Relaxed structures: R-3c Ga2O3(0001) on R-3m Ca2AsI(0001)

3 cells of Ga2O3(0001) on 4 of Ca2AsI(0001), with [01-10] along [1-210]; the film is strained by +1.3% and +1.3% in the plane and −0.8% along its normal. The learned potential PET-MAD placed the film on the substrate, for up to three pairs of terminations. DFT then relaxed up to 6 Å on each side of the interface, with the rest of the substrate held and the rest of the film rigid, and the same atoms of each slab alone.

The interface (12 As, 24 Ca, 48 Ga, 12 I and 72 O atoms), relaxed in r2SCAN+rVV10:
168
Lattice="-8.7439 0 0 4.372 -7.5725 0 0 0 53.76" pbc="T T F"
I 2.058 -6.387 6.54
I -0.128 -2.601 6.54
Ca 2.035 -3.876 8.554
Ca -0.151 -0.089 8.554
Ca 0.115 -7.511 8.745
Ca -2.071 -3.725 8.745
As -4.374 -5.052 9.973
As -6.56 -1.265 9.973
As -0.004 -5.055 10.232
As -2.19 -1.269 10.232
Ca -2.244 -6.346 11.498
Ca -4.43 -2.56 11.498
Ca 2.237 -6.284 11.581
Ca 0.051 -2.498 11.581
I -2.186 -3.786 13.79
I 2.186 -3.786 13.79
I -4.372 0 13.79
I 0 0 13.79
Ca -4.372 -5.048 16.049
Ca 0 -5.048 16.049
Ca -6.558 -1.262 16.049
Ca -2.186 -1.262 16.049
As -2.186 -6.31 17.492
As 2.186 -6.31 17.492
As -4.372 -2.524 17.492
As 0 -2.524 17.492
Ca -2.186 -3.786 18.935
Ca 2.186 -3.786 18.935
Ca -4.372 0 18.935
Ca 0 0 18.935
I -4.372 -5.048 21.194
I 0 -5.048 21.194
I -6.558 -1.262 21.194
I -2.186 -1.262 21.194
Ca 2.143 -6.325 23.416
Ca -0.059 -2.549 23.437
Ca -2.152 -6.264 23.495
Ca -4.325 -2.501 23.496
As -4.368 -7.567 24.779
As -6.561 -3.772 24.784
As -0.01 -7.566 24.981
As -2.196 -3.781 25.047
Ca -6.642 -1.301 26.233
Ca -4.502 -5.117 26.266
Ca 0.139 -4.999 26.431
Ca -2.084 -1.149 26.426
I 2.27 -6.247 28.412
I 0.13 -2.414 28.434
Ga 0.148 -2.254 31.265
Ga 0.153 -7.294 31.546
O -2.652 -5.619 31.542
O 0.09 -5.512 31.542
O -4.282 -2.991 31.543
O -5.735 -0.665 31.528
O -2.649 -0.567 31.547
O 3.012 -5.716 31.596
Ga -4.221 -4.773 31.576
O -1.356 -3.192 31.573
O 1.715 -3.081 31.573
O 0.082 -0.483 31.565
Ga -2.772 -7.311 32.408
Ga 1.598 -4.763 32.426
Ga -2.759 -2.251 32.416
Ga 3.065 -7.312 32.784
Ga -1.303 -4.77 32.771
Ga -5.691 -2.246 32.77
O -1.406 -6.518 33.746
O -4.118 -6.515 33.762
O 1.596 -6.346 33.761
O -5.781 -3.988 33.765
O 0.257 -4.01 33.782
O -2.778 -3.823 33.75
O -4.128 -1.464 33.751
O -1.434 -1.47 33.783
O -7.13 -1.274 33.775
Ga 0.143 -7.3 34.629
Ga -4.229 -4.775 34.633
Ga 0.147 -2.251 34.595
Ga -2.772 -7.306 35.175
Ga 1.594 -4.773 35.183
Ga -2.763 -2.247 35.18
O 0.15 -5.769 36.003
O -2.902 -5.552 35.996
O 3.181 -5.534 35.998
O -4.216 -3.239 35.998
O -1.187 -3.016 35.996
O 1.47 -3.021 35.998
O 0.148 -0.718 35.997
O -5.559 -0.486 35.999
O -2.906 -0.5 36.003
Ga 3.059 -7.299 36.8
Ga -1.313 -4.775 36.8
Ga -5.685 -2.251 36.8
Ga 0.144 -7.3 37.402
Ga -4.228 -4.776 37.402
Ga 0.144 -2.251 37.402
O -4.36 -6.534 38.21
O 1.733 -6.534 38.21
O -1.314 -6.306 38.21
O -2.639 -4.01 38.21
O 0.012 -4.01 38.21
O -5.686 -3.782 38.21
O -7.011 -1.486 38.21
O -4.36 -1.486 38.21
O -1.314 -1.258 38.21
Ga -2.771 -7.3 39.018
Ga 1.601 -4.776 39.018
Ga -2.771 -2.252 39.018
Ga 3.059 -7.3 39.621
Ga -1.313 -4.776 39.621
Ga -5.685 -2.252 39.621
O -2.77 -5.77 40.429
O 0.276 -5.541 40.428
O 2.927 -5.541 40.429
O 1.602 -3.246 40.429
O -4.096 -3.017 40.428
O -1.445 -3.017 40.429
O -2.77 -0.722 40.429
O -5.817 -0.492 40.429
O 0.276 -0.493 40.428
Ga 0.144 -7.299 41.238
Ga -4.228 -4.775 41.238
Ga 0.144 -2.251 41.238
Ga -2.771 -7.3 41.84
Ga 1.601 -4.776 41.84
Ga -2.771 -2.251 41.84
O -1.182 -6.534 42.649
O 1.469 -6.534 42.648
O -4.229 -6.306 42.648
O -5.554 -4.01 42.649
O -2.903 -4.01 42.648
O 0.143 -3.782 42.648
O -7.275 -1.486 42.648
O -1.182 -1.486 42.649
O -4.229 -1.258 42.648
Ga 3.058 -7.3 43.465
Ga -1.314 -4.775 43.465
Ga -5.686 -2.251 43.465
Ga 0.143 -7.3 44.034
Ga -4.229 -4.776 44.034
Ga 0.143 -2.252 44.034
O 3.056 -5.741 44.883
O -2.661 -5.558 44.881
O 0.039 -5.553 44.881
O -1.316 -3.217 44.883
O -4.333 -3.029 44.881
O 1.71 -3.034 44.881
O -5.688 -0.693 44.883
O -2.661 -0.51 44.881
O 0.039 -0.505 44.881
Ga -2.771 -7.299 45.87
Ga 1.601 -4.775 45.87
Ga -2.771 -2.251 45.87
Ga 3.058 -7.301 46.233
Ga -1.314 -4.777 46.233
Ga -5.686 -2.253 46.233
O -4.168 -6.553 47.095
O -1.428 -6.465 47.095
O 1.651 -6.357 47.093
O 0.204 -4.029 47.095
O -5.8 -3.941 47.095
O -2.721 -3.833 47.093
O -4.168 -1.505 47.095
O -1.428 -1.416 47.095
O -7.093 -1.309 47.093
Ga 0.143 -7.3 47.201
Ga -4.229 -4.776 47.201
Ga 0.143 -2.252 47.201

The strained slab of R-3c Ga2O3(0001) alone (48 Ga and 72 O atoms), relaxed in r2SCAN+rVV10:
120
Lattice="-8.7439 0 0 4.372 -7.5725 0 0 0 28.8" pbc="T T F"
Ga 0.141 -7.298 6.572
O 3.003 -5.716 6.633
O -2.66 -5.61 6.633
O 0.08 -5.519 6.633
Ga -4.231 -4.773 6.571
O -1.368 -3.192 6.634
O 1.712 -3.086 6.634
O -4.292 -2.995 6.633
Ga 0.141 -2.249 6.571
O -5.741 -0.668 6.633
O -2.661 -0.562 6.634
O 0.08 -0.471 6.634
Ga -2.773 -7.298 7.49
Ga 1.598 -4.774 7.49
Ga -2.774 -2.25 7.489
Ga 3.055 -7.298 7.852
Ga -1.317 -4.774 7.852
Ga -5.688 -2.25 7.852
O -4.127 -6.517 8.841
O -1.422 -6.516 8.842
O 1.598 -6.336 8.841
O -5.793 -3.992 8.841
O 0.245 -3.994 8.841
O -2.773 -3.812 8.841
O -4.126 -1.47 8.841
O -1.421 -1.468 8.841
O -7.145 -1.288 8.841
Ga 0.14 -7.298 9.7
Ga -4.231 -4.774 9.7
Ga 0.141 -2.25 9.7
Ga -2.775 -7.298 10.253
Ga 1.598 -4.774 10.253
Ga -2.774 -2.249 10.254
O 0.148 -5.764 11.076
O -2.906 -5.548 11.076
O 3.18 -5.534 11.076
O -4.224 -3.239 11.077
O -1.191 -3.01 11.076
O 1.465 -3.023 11.077
O 0.148 -0.716 11.077
O -5.564 -0.486 11.077
O -2.907 -0.499 11.076
Ga 3.055 -7.298 11.878
Ga -1.317 -4.774 11.878
Ga -5.689 -2.25 11.878
Ga 0.14 -7.298 12.48
Ga -4.232 -4.774 12.48
Ga 0.14 -2.25 12.48
O -4.364 -6.532 13.288
O 1.729 -6.533 13.289
O -1.318 -6.304 13.288
O -2.643 -4.009 13.289
O 0.008 -4.008 13.288
O -5.69 -3.78 13.288
O -7.015 -1.485 13.289
O -4.364 -1.484 13.288
O -1.318 -1.256 13.288
Ga -2.775 -7.298 14.096
Ga 1.597 -4.774 14.096
Ga -2.775 -2.25 14.096
Ga 3.055 -7.298 14.699
Ga -1.317 -4.774 14.699
Ga -5.689 -2.25 14.699
O -2.774 -5.769 15.508
O 0.273 -5.54 15.507
O 2.923 -5.539 15.507
O 1.598 -3.245 15.508
O -4.099 -3.016 15.507
O -1.449 -3.015 15.507
O -2.774 -0.72 15.508
O -5.821 -0.491 15.507
O 0.273 -0.492 15.507
Ga 0.141 -7.298 16.316
Ga -4.231 -4.774 16.316
Ga 0.141 -2.25 16.316
Ga -2.774 -7.298 16.918
Ga 1.598 -4.774 16.918
Ga -2.774 -2.25 16.918
O -1.185 -6.533 17.727
O 1.466 -6.532 17.726
O -4.233 -6.304 17.726
O -5.557 -4.009 17.727
O -2.906 -4.008 17.726
O 0.139 -3.78 17.726
O -7.278 -1.484 17.726
O -1.185 -1.485 17.727
O -4.233 -1.256 17.726
Ga 3.054 -7.298 18.544
Ga -1.318 -4.774 18.544
Ga -5.69 -2.25 18.544
Ga 0.14 -7.299 19.113
Ga -4.232 -4.775 19.113
Ga 0.14 -2.251 19.113
O 3.053 -5.74 19.961
O -2.665 -5.557 19.959
O 0.035 -5.552 19.959
O -1.319 -3.216 19.961
O -4.337 -3.027 19.959
O 1.707 -3.032 19.959
O -5.691 -0.691 19.961
O -2.665 -0.508 19.959
O 0.035 -0.503 19.959
Ga -2.775 -7.298 20.949
Ga 1.597 -4.774 20.949
Ga -2.775 -2.25 20.949
Ga 3.054 -7.299 21.311
Ga -1.318 -4.775 21.311
Ga -5.69 -2.251 21.311
O -4.171 -6.552 22.173
O -1.432 -6.463 22.173
O 1.647 -6.356 22.172
O 0.2 -4.027 22.173
O -5.803 -3.939 22.173
O -2.725 -3.832 22.172
O -4.171 -1.503 22.173
O -1.431 -1.415 22.173
O -7.097 -1.307 22.172
Ga 0.139 -7.298 22.279
Ga -4.233 -4.774 22.279
Ga 0.139 -2.25 22.279
